Relaxed point defects in Hf3Pt3Sb4 (I-43d)

Each is one defect in a periodic cell, named by the atoms that it adds and removes. Nearby atoms may have rearranged, and its site needn't be the most stable one. Unless it was free, the lattice is the bulk crystal's, which may come from another functional.

One Pt vacancy (Hf24Pt23Sb32, charge -2), relaxed in r2SCAN:
79
Lattice="-9.4022 -9.4022 0 -9.4022 0 -9.4022 0 -9.4022 -9.4022" pbc="T T T"
Sb -17.926 -17.939 -17.936
Hf -12.936 -14.098 -16.453
Pt -10.579 -9.405 -16.467
Sb -15.563 -15.593 -15.604
Pt -14.133 -11.711 -15.282
Hf -9.403 -7.048 -15.266
Sb -10.271 -13.25 -14.97
Sb -8.524 -10.279 -14.975
Pt -11.797 -15.281 -14.116
Hf -16.461 -12.916 -14.094
Hf -11.763 -10.567 -14.099
Pt -7.03 -8.229 -14.139
Sb -13.245 -13.221 -13.254
Sb -5.523 -10.253 -13.271
Sb -14.99 -10.247 -13.234
Hf -14.086 -16.437 -12.933
Pt -9.399 -11.766 -12.935
Sb -10.874 -7.921 -12.597
Sb -7.896 -6.19 -12.637
Pt -15.272 -14.094 -11.773
Hf -10.587 -14.099 -11.756
Pt -12.919 -9.415 -11.757
Hf -8.206 -9.414 -11.767
Pt -3.513 -9.384 -11.768
Hf -10.572 -4.7 -11.756
Sb -7.921 -12.608 -10.885
Sb -10.881 -10.902 -10.872
Sb -7.893 -3.209 -10.865
Pt -9.402 -16.452 -10.567
Hf -4.692 -11.747 -10.583
Pt -9.338 -7.043 -10.579
Hf -14.085 -11.749 -10.547
Sb -13.254 -14.996 -10.268
Sb -5.578 -8.532 -10.283
Sb -13.22 -5.584 -10.265
Sb -14.935 -8.538 -10.242
Hf -7.062 -15.246 -9.396
Pt -11.815 -12.935 -9.411
Pt -16.417 -10.576 -9.374
Pt -7.042 -10.561 -9.431
Hf -2.347 -8.226 -9.405
Hf -7.069 -5.88 -9.407
Pt -11.749 -3.515 -9.431
Hf -11.65 -8.294 -9.345
Sb -10.262 -14.943 -8.54
Sb -8.777 -8.644 -8.466
Sb -10.269 -5.572 -8.548
Hf -9.481 -11.694 -8.175
Pt -4.725 -7.09 -8.219
Pt -14.08 -7.044 -8.214
Hf -9.4 -2.352 -8.21
Sb -6.219 -12.592 -7.907
Sb -3.231 -10.886 -7.93
Sb -6.162 -3.237 -7.92
Sb -12.391 -10.815 -7.826
Hf -15.179 -9.406 -7.056
Hf -6.002 -9.396 -7.063
Pt -8.237 -4.698 -7.062
Pt -8.231 -14.106 -7.026
Hf -3.534 -4.726 -7.042
Sb -12.369 -7.992 -6.298
Sb -3.225 -7.923 -6.173
Sb -6.227 -6.215 -6.196
Hf -9.467 -7.118 -5.924
Pt -4.699 -2.385 -5.89
Sb -10.281 -13.21 -5.561
Sb -8.771 -10.184 -5.645
Hf -11.695 -10.543 -4.781
Pt -7.077 -8.236 -4.687
Pt -2.341 -5.887 -4.695
Hf -7.028 -3.544 -4.709
Sb -3.843 -3.849 -3.835
Pt -9.339 -11.761 -3.522
Hf -4.711 -7.068 -3.489
Sb -10.869 -7.913 -3.239
Sb -7.927 -6.187 -3.21
Hf -8.208 -9.415 -2.331
Pt -5.878 -4.716 -2.336
Sb -1.482 -1.485 -1.514

One Sb vacancy (Hf24Pt24Sb31, charge +3), relaxed in r2SCAN:
79
Lattice="-9.4022 -9.4022 0 -9.4022 0 -9.4022 0 -9.4022 -9.4022" pbc="T T T"
Pt -10.519 -9.413 -16.497
Hf -12.932 -14.106 -16.432
Sb -15.61 -15.62 -15.613
Pt -14.094 -11.751 -15.28
Hf -9.432 -7.026 -15.206
Sb -8.474 -10.218 -15.102
Sb -10.265 -13.227 -14.978
Pt -11.727 -15.283 -14.081
Hf -16.464 -12.914 -14.096
Hf -11.769 -10.534 -14.104
Pt -7.056 -8.216 -14.108
Sb -14.979 -10.251 -13.251
Sb -5.563 -10.252 -13.256
Sb -13.224 -13.235 -13.242
Pt -9.379 -11.713 -12.983
Hf -14.101 -16.45 -12.911
Sb -10.937 -7.933 -12.576
Sb -7.917 -6.182 -12.607
Hf -8.245 -9.392 -11.762
Pt -3.532 -9.391 -11.761
Hf -10.585 -4.703 -11.751
Pt -15.279 -14.077 -11.747
Hf -10.507 -14.119 -11.748
Pt -12.998 -9.408 -11.703
Sb -7.905 -12.575 -10.935
Sb -10.908 -10.908 -10.924
Sb -7.937 -3.183 -10.877
Hf -4.727 -11.755 -10.571
Pt -9.413 -7.051 -10.579
Pt -9.358 -16.444 -10.528
Hf -14.123 -11.762 -10.507
Sb -13.241 -14.972 -10.254
Sb -5.579 -8.521 -10.267
Sb -13.252 -5.569 -10.262
Sb -15.106 -8.464 -10.214
Hf -7.027 -15.186 -9.443
Pt -11.686 -12.983 -9.428
Pt -7.048 -10.569 -9.412
Pt -16.475 -10.519 -9.39
Hf -11.774 -8.254 -9.399
Hf -2.44 -8.216 -9.447
Hf -7.069 -5.874 -9.409
Pt -11.767 -3.531 -9.398
Sb -8.557 -8.548 -8.55
Sb -10.229 -15.085 -8.483
Sb -10.278 -5.58 -8.542
Hf -9.388 -11.78 -8.231
Pt -14.099 -7.058 -8.214
Pt -4.718 -7.046 -8.209
Hf -9.46 -2.455 -8.24
Sb -6.197 -12.606 -7.91
Sb -12.591 -10.949 -7.935
Sb -3.206 -10.873 -7.93
Sb -6.212 -3.166 -7.91
Pt -10.587 -9.423 -7.062
Hf -5.877 -9.397 -7.071
Pt -8.223 -4.702 -7.074
Pt -8.224 -14.117 -7.048
Hf -15.218 -9.445 -7.03
Hf -3.49 -4.723 -7.035
Sb -12.6 -7.908 -6.185
Sb -3.153 -7.913 -6.24
Sb -6.188 -6.16 -6.185
Hf -9.41 -7.06 -5.891
Pt -4.679 -2.354 -5.879
Sb -10.262 -13.252 -5.555
Sb -8.54 -10.279 -5.579
Hf -11.755 -10.572 -4.719
Pt -7.048 -8.214 -4.748
Pt -2.366 -5.898 -4.686
Hf -7.036 -3.497 -4.719
Sb -3.827 -3.838 -3.843
Pt -9.417 -11.745 -3.52
Hf -4.711 -7.043 -3.483
Sb -10.854 -7.936 -3.19
Sb -7.887 -6.223 -3.193
Hf -8.206 -9.432 -2.451
Pt -5.876 -4.677 -2.377
Sb -1.5 -1.485 -1.486

One Sb vacancy (Hf24Pt24Sb31, charge -3), relaxed in r2SCAN:
79
Lattice="-9.4022 -9.4022 0 -9.4022 0 -9.4022 0 -9.4022 -9.4022" pbc="T T T"
Hf -12.947 -14.113 -16.478
Pt -10.592 -9.348 -16.462
Sb -15.636 -15.631 -15.633
Pt -14.142 -11.766 -15.264
Hf -9.504 -7.129 -15.308
Sb -10.281 -13.209 -14.991
Sb -8.556 -10.239 -15.045
Pt -11.764 -15.263 -14.138
Hf -16.463 -12.963 -14.108
Hf -11.772 -10.578 -14.1
Pt -7.087 -8.241 -14.149
Sb -5.566 -10.246 -13.253
Sb -13.247 -13.244 -13.247
Sb -14.983 -10.269 -13.218
Hf -14.106 -16.473 -12.935
Pt -9.383 -11.738 -12.941
Sb -10.882 -7.923 -12.62
Sb -7.921 -6.194 -12.635
Pt -15.266 -14.14 -11.776
Hf -10.592 -14.091 -11.768
Hf -8.215 -9.419 -11.763
Pt -3.513 -9.416 -11.759
Pt -12.939 -9.377 -11.742
Hf -10.558 -4.673 -11.748
Sb -7.917 -12.613 -10.899
Sb -10.9 -10.895 -10.903
Sb -7.87 -3.209 -10.897
Pt -9.355 -16.462 -10.584
Hf -14.097 -11.755 -10.585
Pt -9.394 -7.055 -10.58
Hf -4.684 -11.728 -10.543
Sb -13.213 -14.989 -10.279
Sb -5.546 -8.541 -10.26
Sb -13.244 -5.564 -10.252
Sb -15.042 -8.548 -10.23
Hf -7.132 -15.307 -9.503
Pt -11.728 -12.939 -9.394
Pt -7.059 -10.581 -9.404
Hf -11.747 -8.208 -9.408
Hf -2.133 -8.227 -9.354
Hf -7.057 -5.861 -9.422
Pt -11.751 -3.507 -9.427
Pt -16.444 -10.582 -9.343
Sb -10.24 -15.041 -8.559
Sb -10.261 -5.537 -8.553
Sb -8.535 -8.536 -8.543
Hf -9.403 -11.758 -8.198
Pt -14.138 -7.076 -8.24
Pt -4.69 -7.051 -8.232
Hf -9.353 -2.127 -8.21
Sb -6.19 -12.636 -7.92
Sb -12.623 -10.893 -7.925
Sb -3.226 -10.902 -7.886
Sb -6.157 -3.255 -7.915
Pt -8.246 -14.142 -7.096
Hf -15.312 -9.485 -7.121
Pt -10.582 -9.394 -7.078
Hf -5.882 -9.404 -7.056
Pt -8.239 -4.693 -7.056
Hf -3.51 -4.716 -7.064
Sb -12.629 -7.911 -6.199
Sb -3.255 -7.908 -6.152
Sb -6.198 -6.193 -6.201
Hf -9.413 -7.052 -5.856
Pt -4.679 -2.352 -5.866
Sb -10.247 -13.237 -5.565
Sb -8.549 -10.258 -5.549
Hf -11.737 -10.548 -4.691
Pt -7.047 -8.229 -4.701
Pt -2.34 -5.862 -4.682
Hf -7.056 -3.525 -4.72
Sb -3.83 -3.829 -3.829
Pt -9.402 -11.75 -3.507
Hf -4.717 -7.068 -3.5
Sb -10.901 -7.888 -3.224
Sb -7.92 -6.158 -3.25
Pt -5.868 -4.682 -2.355
Hf -8.219 -9.366 -2.116
Sb -1.469 -1.468 -1.473

One interstitial Hf atom (Hf25Pt24Sb32, charge +2), loosely relaxed in r2SCAN:
81
Lattice="-9.4022 -9.4022 0 -9.4022 0 -9.4022 0 -9.4022 -9.4022" pbc="T T T"
Sb -17.923 -17.922 -17.989
Pt -10.572 -9.491 -16.672
Hf -12.918 -14.104 -16.448
Sb -15.612 -15.583 -15.583
Hf -9.187 -6.772 -15.52
Pt -14.258 -11.817 -15.291
Sb -8.308 -10.489 -15.152
Sb -10.238 -13.282 -14.932
Pt -11.731 -15.312 -14.097
Hf -16.498 -12.974 -14.121
Hf -10.345 -8.853 -14.134
Pt -7.129 -8.273 -14.144
Hf -11.999 -11.052 -13.978
Sb -13.385 -13.422 -13.304
Sb -5.562 -10.285 -13.268
Sb -15.026 -10.278 -13.249
Pt -9.405 -11.62 -12.977
Hf -14.152 -16.521 -12.9
Sb -7.939 -6.21 -12.654
Sb -11.158 -7.539 -11.975
Hf -10.556 -14.081 -11.777
Pt -12.938 -9.506 -11.832
Pt -3.515 -9.426 -11.783
Pt -15.316 -14.125 -11.711
Hf -8.207 -9.352 -11.661
Hf -10.534 -4.573 -11.703
Sb -7.909 -12.569 -10.985
Sb -10.878 -10.859 -10.913
Sb -7.899 -3.17 -10.906
Pt -9.396 -16.444 -10.596
Hf -14.106 -11.775 -10.586
Hf -4.695 -11.744 -10.596
Pt -9.163 -6.942 -10.441
Sb -13.217 -14.968 -10.288
Sb -14.926 -8.518 -10.285
Sb -5.513 -8.534 -10.259
Sb -13.296 -5.53 -10.218
Pt -11.762 -12.901 -9.452
Pt -7.047 -10.553 -9.459
Hf -7.052 -15.226 -9.434
Pt -16.403 -10.556 -9.41
Hf -2.339 -8.216 -9.45
Hf -6.973 -5.807 -9.361
Pt -11.766 -3.519 -9.428
Hf -11.819 -8.206 -9.229
Sb -10.245 -14.901 -8.622
Sb -8.514 -8.552 -8.475
Sb -10.289 -5.541 -8.501
Hf -9.392 -11.684 -8.272
Hf -9.389 -2.384 -8.321
Pt -14.135 -7.031 -8.201
Pt -4.672 -7.02 -8.226
Sb -6.145 -12.595 -8.034
Sb -12.593 -10.898 -7.912
Sb -3.272 -10.938 -7.899
Sb -6.147 -3.214 -7.921
Pt -8.213 -13.912 -7.169
Hf -15.201 -9.415 -7.07
Hf -5.913 -9.416 -7.057
Pt -8.217 -4.686 -7.064
Pt -10.584 -9.387 -7.022
Hf -3.452 -4.726 -7.049
Sb -12.642 -7.914 -6.155
Sb -3.257 -7.949 -6.195
Sb -6.188 -6.198 -6.184
Pt -4.635 -2.4 -5.873
Hf -9.396 -7.049 -5.836
Sb -10.276 -13.254 -5.569
Sb -8.529 -10.267 -5.582
Hf -11.743 -10.596 -4.702
Pt -7.073 -8.22 -4.69
Pt -2.259 -5.968 -4.708
Hf -6.971 -3.572 -4.703
Sb -3.786 -3.917 -3.852
Pt -9.398 -11.749 -3.547
Hf -4.759 -7.077 -3.524
Sb -10.872 -7.933 -3.214
Sb -7.915 -6.173 -3.209
Hf -8.224 -9.406 -2.365
Pt -5.864 -4.695 -2.369
Sb -1.479 -1.482 -1.501

One interstitial Hf atom (Hf25Pt24Sb32, charge +4, atomic moments summing to 1.6 μB), loosely relaxed in r2SCAN:
81
Lattice="-9.4022 -9.4022 0 -9.4022 0 -9.4022 0 -9.4022 -9.4022" pbc="T T T"
Hf -17.35 -17.314 -17.181
Hf -12.912 -14.103 -16.412
Pt -10.559 -9.322 -16.426
Sb -15.538 -15.518 -15.489
Pt -14.087 -11.789 -15.255
Sb -8.516 -10.256 -15.028
Hf -9.548 -6.978 -15.012
Sb -10.246 -13.283 -14.879
Pt -11.768 -15.293 -14.063
Hf -16.447 -12.919 -14.067
Hf -11.758 -10.528 -14.083
Pt -7.052 -8.216 -14.149
Sb -14.92 -10.241 -13.267
Sb -13.217 -13.23 -13.192
Sb -5.547 -10.229 -13.246
Hf -14.093 -16.437 -12.873
Pt -9.429 -11.686 -12.935
Sb -7.896 -6.227 -12.556
Sb -10.96 -7.917 -12.523
Pt -15.287 -14.089 -11.755
Hf -8.233 -9.397 -11.752
Hf -10.513 -14.096 -11.724
Pt -12.967 -9.425 -11.686
Pt -3.535 -9.331 -11.727
Hf -10.524 -4.78 -11.73
Sb -7.917 -12.543 -10.945
Sb -10.893 -10.874 -10.862
Sb -7.886 -3.181 -10.86
Pt -9.236 -16.467 -10.464
Hf -14.092 -11.738 -10.498
Hf -4.789 -11.745 -10.498
Pt -9.403 -7.077 -10.54
Sb -5.612 -8.522 -10.252
Sb -13.279 -14.907 -10.215
Sb -15.057 -8.539 -10.235
Sb -13.247 -5.573 -10.223
Hf -6.948 -15.029 -9.523
Pt -11.684 -12.952 -9.413
Pt -7.069 -10.568 -9.392
Hf -11.776 -8.226 -9.374
Hf -2.594 -8.062 -9.396
Hf -7.082 -5.863 -9.371
Pt -16.46 -10.555 -9.295
Pt -11.757 -3.546 -9.316
Sb -10.268 -15.043 -8.499
Sb -8.537 -8.54 -8.507
Sb -10.28 -5.612 -8.516
Hf -9.401 -11.776 -8.191
Pt -14.256 -7.022 -8.21
Pt -4.771 -7.022 -8.185
Hf -9.449 -2.601 -8.023
Sb -6.238 -12.586 -7.862
Sb -12.559 -10.953 -7.903
Sb -3.196 -10.877 -7.853
Sb -6.205 -3.211 -7.88
Pt -8.225 -14.209 -7.055
Hf -5.882 -9.386 -7.057
Hf -15.075 -9.519 -6.961
Pt -10.582 -9.395 -7.046
Pt -8.222 -4.773 -7.008
Hf -3.483 -4.715 -7.016
Sb -12.605 -7.868 -6.228
Sb -3.212 -7.88 -6.177
Sb -6.152 -6.139 -6.118
Hf -9.394 -7.073 -5.831
Pt -4.631 -2.432 -5.846
Sb -8.545 -10.287 -5.588
Sb -10.237 -13.27 -5.539
Hf -11.758 -10.519 -4.772
Pt -7.038 -8.217 -4.766
Hf -7.019 -3.493 -4.707
Pt -2.449 -5.856 -4.594
Sb -3.815 -3.788 -3.769
Pt -9.363 -11.747 -3.52
Hf -4.727 -7.052 -3.464
Sb -7.902 -6.216 -3.181
Sb -10.852 -7.868 -3.123
Hf -8.063 -9.437 -2.576
Pt -5.87 -4.65 -2.399
Sb -1.819 -1.812 -1.779
Sb -0.108 -0.119 -0.08

One interstitial Hf atom (Hf25Pt24Sb32, charge -2), loosely relaxed in r2SCAN:
81
Lattice="-9.4022 -9.4022 0 -9.4022 0 -9.4022 0 -9.4022 -9.4022" pbc="T T T"
Sb -18.118 -18.204 -18.306
Hf -12.816 -13.985 -16.453
Pt -10.515 -9.351 -16.4
Hf -16.893 -17.033 -16.172
Sb -15.186 -15.074 -15.46
Pt -14.009 -11.618 -15.284
Sb -10.255 -13.26 -14.983
Sb -8.449 -10.342 -15.03
Hf -9.786 -6.824 -14.983
Pt -11.767 -15.285 -14.125
Hf -16.396 -12.767 -14.111
Hf -11.703 -10.515 -14.103
Pt -7.031 -8.409 -13.754
Sb -13.222 -13.206 -13.237
Sb -5.533 -10.433 -13.195
Sb -15 -10.235 -13.245
Hf -14.193 -16.533 -12.925
Pt -9.468 -11.761 -12.929
Sb -7.958 -6.238 -12.641
Sb -10.982 -7.921 -12.497
Pt -15.299 -14.127 -11.811
Hf -10.624 -14.097 -11.769
Pt -3.558 -9.377 -11.76
Pt -12.984 -9.453 -11.733
Hf -8.389 -9.458 -11.675
Hf -10.627 -4.716 -11.742
Sb -7.977 -3.289 -10.983
Sb -7.944 -12.606 -10.889
Sb -10.952 -10.919 -10.863
Pt -9.498 -16.365 -10.633
Hf -14.073 -11.824 -10.572
Hf -4.736 -11.784 -10.576
Pt -9.42 -7.049 -10.551
Sb -13.25 -14.989 -10.273
Sb -5.59 -8.507 -10.262
Sb -15.012 -8.584 -10.242
Sb -13.301 -5.595 -10.167
Hf -7.146 -15.326 -9.453
Pt -16.41 -10.716 -9.539
Hf -2.414 -8.249 -9.45
Pt -11.724 -3.528 -9.469
Pt -11.713 -13 -9.391
Pt -7.066 -10.543 -9.44
Hf -11.808 -8.242 -9.373
Hf -7.063 -5.913 -9.441
Sb -8.553 -8.543 -8.536
Sb -10.299 -5.583 -8.548
Sb -10.193 -15.029 -8.441
Hf -9.391 -11.789 -8.244
Pt -14.244 -7.115 -8.194
Pt -4.689 -7.063 -8.201
Hf -9.401 -2.421 -8.25
Sb -3.121 -10.85 -7.956
Sb -6.175 -3.306 -7.967
Sb -6.127 -12.519 -7.928
Sb -12.568 -10.962 -7.913
Hf -15.152 -9.677 -7.17
Pt -10.589 -9.406 -7.065
Hf -5.879 -9.37 -7.057
Pt -8.242 -4.737 -7.105
Pt -8.146 -14.017 -7.038
Hf -3.459 -4.749 -7.049
Sb -12.664 -7.942 -6.21
Sb -3.223 -7.935 -6.173
Sb -6.206 -6.184 -6.177
Hf -9.438 -7.071 -5.888
Pt -4.655 -2.519 -5.889
Sb -10.312 -13.263 -5.599
Sb -8.564 -10.29 -5.583
Hf -11.827 -10.572 -4.737
Pt -7.103 -8.227 -4.736
Hf -7.06 -3.554 -4.736
Pt -2.637 -5.874 -4.538
Sb -3.925 -3.798 -3.714
Pt -9.499 -11.771 -3.573
Hf -4.81 -7.08 -3.416
Sb -10.92 -7.941 -3.26
Sb -7.967 -6.194 -3.244
Hf -8.292 -9.471 -2.434
Pt -5.944 -4.769 -2.305
Sb -1.546 -1.493 -1.544

One interstitial Hf atom (Hf25Pt24Sb32, charge -4), loosely relaxed in r2SCAN:
81
Lattice="-9.4022 -9.4022 0 -9.4022 0 -9.4022 0 -9.4022 -9.4022" pbc="T T T"
Sb -17.96 -17.879 -17.726
Pt -10.755 -9.689 -16.957
Hf -12.918 -14.09 -16.408
Sb -15.453 -15.627 -15.419
Pt -14.299 -11.884 -15.263
Hf -8.938 -6.325 -15.169
Sb -8.002 -10.728 -15.107
Sb -10.336 -13.176 -14.973
Hf -9.875 -8.872 -14.662
Hf -16.547 -13.122 -14.201
Hf -12.011 -10.608 -14.115
Pt -11.704 -15.273 -14.045
Pt -6.982 -8.309 -13.965
Sb -13.306 -13.277 -13.223
Sb -15 -10.266 -13.205
Sb -5.45 -10.34 -13.226
Pt -9.526 -11.578 -13.021
Hf -14.046 -16.463 -12.848
Sb -7.897 -6.246 -12.515
Sb -11.033 -7.829 -12.403
Hf -10.553 -14.035 -11.761
Hf -10.575 -4.673 -11.77
Pt -15.315 -14.131 -11.72
Pt -3.476 -9.42 -11.689
Hf -8.313 -9.335 -11.75
Pt -13.016 -9.376 -11.643
Sb -7.962 -12.554 -11.055
Sb -10.958 -10.859 -10.936
Sb -7.899 -3.197 -10.891
Hf -4.735 -11.769 -10.6
Hf -14.163 -11.749 -10.6
Pt -9.381 -16.488 -10.519
Pt -9.401 -7.003 -10.484
Sb -13.261 -14.956 -10.267
Sb -5.552 -8.521 -10.257
Sb -15.037 -8.495 -10.195
Sb -13.232 -5.6 -10.247
Pt -11.801 -12.887 -9.466
Pt -7.12 -10.527 -9.509
Hf -2.373 -8.152 -9.466
Pt -11.771 -3.561 -9.474
Hf -11.759 -8.209 -9.356
Hf -7.059 -5.848 -9.367
Hf -7.058 -15.272 -9.35
Pt -16.447 -10.566 -9.342
Sb -10.341 -14.937 -8.585
Sb -8.514 -8.512 -8.498
Sb -10.289 -5.528 -8.481
Hf -9.443 -11.637 -8.38
Hf -9.406 -2.388 -8.346
Pt -14.08 -7.002 -8.172
Pt -4.7 -7.028 -8.211
Sb -6.16 -12.564 -8.077
Sb -3.462 -11.023 -7.987
Sb -12.61 -10.857 -7.932
Sb -6.129 -3.271 -7.934
Pt -8.27 -13.816 -7.383
Hf -3.468 -4.775 -7.071
Hf -15.182 -9.386 -7.035
Pt -10.563 -9.373 -7.029
Hf -5.872 -9.433 -7.034
Pt -8.233 -4.71 -7.003
Sb -3.207 -8.016 -6.163
Sb -6.201 -6.245 -6.173
Sb -12.585 -7.892 -6.14
Pt -4.58 -2.425 -5.891
Hf -9.405 -7.03 -5.812
Sb -10.361 -13.153 -5.621
Sb -8.496 -10.298 -5.602
Hf -11.734 -10.567 -4.719
Pt -7.096 -8.235 -4.652
Pt -2.356 -5.916 -4.691
Hf -6.894 -3.673 -4.693
Sb -3.834 -3.898 -3.809
Pt -9.374 -11.774 -3.558
Hf -4.733 -7.067 -3.496
Sb -10.86 -7.927 -3.173
Sb -7.951 -6.188 -3.167
Hf -8.23 -9.437 -2.298
Pt -5.894 -4.763 -2.272
Sb -1.441 -1.513 -1.496

One interstitial Hf atom (Hf25Pt24Sb32, charge +3, atomic moments summing to 2.4 μB), relaxed in r2SCAN:
81
Lattice="-9.4022 -9.4022 0 -9.4022 0 -9.4022 0 -9.4022 -9.4022" pbc="T T T"
Hf -17.271 -17.265 -17.245
Hf -12.914 -14.107 -16.41
Pt -10.564 -9.325 -16.412
Sb -15.529 -15.524 -15.498
Pt -14.088 -11.776 -15.254
Sb -8.52 -10.252 -15.021
Hf -9.533 -6.998 -15.041
Sb -10.246 -13.277 -14.878
Pt -11.774 -15.287 -14.065
Hf -16.444 -12.914 -14.074
Hf -11.753 -10.526 -14.078
Pt -7.054 -8.216 -14.144
Sb -14.92 -10.237 -13.258
Sb -13.228 -13.227 -13.197
Sb -5.554 -10.236 -13.245
Hf -14.1 -16.44 -12.874
Pt -9.422 -11.688 -12.929
Sb -7.903 -6.219 -12.564
Sb -10.954 -7.922 -12.526
Pt -15.292 -14.09 -11.756
Hf -8.235 -9.404 -11.757
Hf -10.529 -14.098 -11.725
Pt -12.968 -9.418 -11.677
Pt -3.546 -9.347 -11.718
Hf -10.535 -4.781 -11.728
Sb -7.915 -12.549 -10.93
Sb -10.896 -10.882 -10.867
Sb -7.886 -3.18 -10.858
Pt -9.335 -16.443 -10.525
Hf -4.792 -11.751 -10.495
Hf -14.096 -11.733 -10.503
Pt -9.405 -7.073 -10.54
Sb -5.617 -8.518 -10.253
Sb -13.283 -14.911 -10.222
Sb -15.051 -8.521 -10.218
Sb -13.266 -5.563 -10.215
Hf -6.998 -15.068 -9.511
Pt -11.691 -12.955 -9.412
Pt -7.065 -10.566 -9.383
Hf -11.776 -8.232 -9.372
Hf -2.592 -8.071 -9.409
Hf -7.082 -5.86 -9.371
Pt -16.449 -10.556 -9.303
Pt -11.753 -3.546 -9.314
Sb -10.257 -15.039 -8.497
Sb -8.538 -8.537 -8.507
Sb -10.278 -5.611 -8.509
Hf -9.397 -11.779 -8.201
Pt -14.175 -7.045 -8.191
Pt -4.769 -7.019 -8.188
Hf -9.447 -2.594 -8.024
Sb -6.224 -12.591 -7.863
Sb -12.563 -10.957 -7.901
Sb -3.196 -10.874 -7.856
Sb -6.205 -3.213 -7.879
Pt -10.575 -9.41 -7.052
Hf -5.879 -9.385 -7.054
Pt -8.225 -14.177 -7.035
Hf -15.081 -9.529 -6.952
Pt -8.219 -4.771 -7.005
Hf -3.474 -4.723 -7.019
Sb -12.59 -7.889 -6.201
Sb -3.217 -7.879 -6.178
Sb -6.148 -6.142 -6.116
Hf -9.395 -7.073 -5.835
Pt -4.633 -2.442 -5.843
Sb -8.54 -10.289 -5.585
Sb -10.24 -13.27 -5.53
Hf -11.76 -10.527 -4.766
Pt -7.042 -8.217 -4.76
Hf -7.034 -3.488 -4.698
Pt -2.434 -5.864 -4.6
Sb -3.805 -3.798 -3.772
Pt -9.362 -11.742 -3.513
Hf -4.726 -7.042 -3.454
Sb -10.874 -7.892 -3.163
Sb -7.902 -6.21 -3.184
Hf -8.075 -9.428 -2.568
Pt -5.871 -4.638 -2.42
Sb -1.804 -1.797 -1.757
Sb -0.091 -0.094 -0.058

One interstitial Hf atom (Hf25Pt24Sb32, charge +1, atomic moments summing to 0.7 μB), loosely relaxed in r2SCAN:
81
Lattice="-9.4022 -9.4022 0 -9.4022 0 -9.4022 0 -9.4022 -9.4022" pbc="T T T"
Sb -17.929 -17.93 -17.99
Pt -10.572 -9.489 -16.652
Hf -12.917 -14.102 -16.441
Sb -15.609 -15.572 -15.592
Hf -9.199 -6.807 -15.494
Pt -14.279 -11.811 -15.301
Sb -8.308 -10.474 -15.165
Sb -10.248 -13.278 -14.935
Pt -11.734 -15.314 -14.095
Hf -16.499 -12.98 -14.128
Hf -10.382 -8.886 -14.078
Pt -7.096 -8.266 -14.149
Hf -12.01 -11.053 -14
Sb -13.383 -13.412 -13.308
Sb -5.553 -10.291 -13.266
Sb -15.015 -10.278 -13.243
Pt -9.392 -11.626 -12.986
Hf -14.149 -16.517 -12.899
Sb -7.935 -6.214 -12.658
Sb -11.154 -7.51 -11.959
Hf -10.556 -14.076 -11.78
Pt -12.94 -9.478 -11.81
Pt -3.511 -9.423 -11.778
Pt -15.316 -14.127 -11.718
Hf -8.188 -9.337 -11.692
Hf -10.531 -4.567 -11.7
Sb -7.908 -12.562 -10.985
Sb -10.874 -10.85 -10.927
Sb -7.897 -3.171 -10.909
Pt -9.397 -16.442 -10.596
Hf -14.098 -11.766 -10.605
Hf -4.698 -11.742 -10.586
Pt -9.146 -6.935 -10.436
Sb -13.217 -14.961 -10.296
Sb -14.936 -8.515 -10.284
Sb -5.516 -8.531 -10.263
Sb -13.295 -5.527 -10.217
Pt -11.757 -12.897 -9.46
Pt -7.045 -10.547 -9.452
Hf -7.056 -15.23 -9.434
Pt -16.4 -10.56 -9.411
Hf -2.342 -8.216 -9.427
Hf -6.966 -5.801 -9.363
Pt -11.764 -3.517 -9.435
Hf -11.818 -8.202 -9.232
Sb -10.254 -14.908 -8.617
Sb -8.514 -8.552 -8.474
Sb -10.291 -5.539 -8.5
Hf -9.39 -11.683 -8.28
Hf -9.387 -2.388 -8.314
Pt -14.136 -7.032 -8.204
Pt -4.667 -7.017 -8.232
Sb -6.153 -12.604 -8.04
Sb -12.591 -10.901 -7.917
Sb -3.265 -10.938 -7.897
Sb -6.144 -3.217 -7.924
Pt -8.221 -13.929 -7.172
Hf -15.194 -9.422 -7.066
Pt -8.219 -4.686 -7.062
Hf -3.452 -4.743 -7.055
Pt -10.585 -9.391 -7.02
Hf -5.897 -9.404 -7.049
Sb -3.274 -7.975 -6.174
Sb -12.642 -7.916 -6.158
Sb -6.188 -6.201 -6.188
Pt -4.63 -2.4 -5.877
Hf -9.398 -7.052 -5.835
Sb -10.276 -13.265 -5.571
Sb -8.526 -10.274 -5.588
Hf -11.743 -10.6 -4.701
Pt -7.081 -8.224 -4.687
Pt -2.274 -5.969 -4.713
Hf -6.983 -3.572 -4.708
Sb -3.788 -3.917 -3.852
Pt -9.398 -11.751 -3.552
Hf -4.764 -7.076 -3.534
Sb -10.87 -7.934 -3.212
Sb -7.917 -6.169 -3.212
Hf -8.222 -9.409 -2.365
Pt -5.865 -4.691 -2.366
Sb -1.474 -1.479 -1.501
